Crystal record: Ni5CdP (P4/mmm)

This crystal was modelled from Ni5ZnP (P4/mmm; itself a constructed crystal) by replacing Zn by Cd.

How was it computed?
We optimised the atoms and lattice with plane-wave r2SCAN in our DFT code, keeping the symmetry. For comparison we relaxed it with the hybrid HSE06 (our DFT code), PBEsol (our DFT code) and the machine-learned potential SevenNet-l3i5.

Computing times, on virtual CPUs of a shared AMD EPYC server
Method | k-points | One run
r2SCAN (our DFT code) | 10×10×6 | 49 s on 1 CPU
r2SCAN (VASP) | 10×10×6 | not given
PBEsol (our DFT code) | 10×10×6 | 30 s on 1 CPU
MS-B86bl (VASP) | 10×10×6 | not given
r2SCAN+rVV10 (our DFT code) | 10×10×6 | 34 s on 1 CPU
HISS (our DFT code) | 8×8×5 | 38 s on 4 CPUs
HSE06 (our DFT code) | 8×8×5 | 42 s on 4 CPUs
SevenNet-l3i5 | n/a | under 1 s on 1 CPU
PBEsol+DMFT (w2dynamics) | 14×14×8 | not given
One run is the wall time to compute the 7-atom cell from scratch, at fixed geometry with those k-points, plus any analysis of its bands, orbitals and charges, which differs between methods. DMFT's k-points and times are for primitive cells, which can have fewer atoms, and one run covers its bands and all the iterations of its loop.

The properties listed below are for a state with no moment on Ni. The formation energy's elemental references include orthorhombic P. HSE06 tends to make a metal's bands too wide and its moments too large, so a GGA is often nearer to measurement. The density of states is a broadened average over interpolated bands, and can be 20% or more from the value at the Fermi level itself.

Where are the atoms?
Tetragonal, P4/mmm (No. 123), with a = 3.633 Å, c = 6.415 Å
P 1b (0, 0, 1/2)
Ni 1a (0, 0, 0), 4i (0, 1/2, 0.302)
Cd 1c (1/2, 1/2, 0)

What is known of its stability?
At 0 K, PBEsol finds no imaginary vibration at the zone centre.

What does the calculation predict?
Property | Method and value
Formation energy (eV/atom) | r2SCAN gives −0.192, HSE06 gives −0.204, PBEsol gives −0.242, SevenNet-l3i5 gives −0.196
Volume per atom (Å³) | r2SCAN gives 12.10, HSE06 gives 12.11, PBEsol gives 11.95, SevenNet-l3i5 gives 12.50
Bulk modulus (GPa) | r2SCAN gives 182, HSE06 gives 174, PBEsol gives 189, SevenNet-l3i5 gives 163
Density of states at E_F (states/eV per atom) | r2SCAN gives 0.83, HSE06 gives 0.39, PBEsol gives 0.82
Shear modulus (GPa) | r2SCAN gives 69, HSE06 gives 69, PBEsol gives 71, SevenNet-l3i5 gives 51
Debye temperature from elasticity (K) | r2SCAN gives 413, HSE06 gives 412, PBEsol gives 418, SevenNet-l3i5 gives 357
Highest phonon at Γ (cm⁻¹) | PBEsol gives 394, SevenNet-l3i5 gives 348

It has no band gap in r2SCAN, and the states at the Fermi level are mainly Ni d. It has none in HISS or HSE06 either. Dynamical mean-field theory (PBEsol+DMFT in w2dynamics; U = 8.5 eV and J = 0.93 eV on Ni d; a static U of 2 eV on P p) describes the paramagnet at 600 K. Such results depend on U and J, and some true Mott insulators stay metals. The paramagnet is a Fermi liquid. It has a mass enhancement of 1.5 and no large unscreened d moment.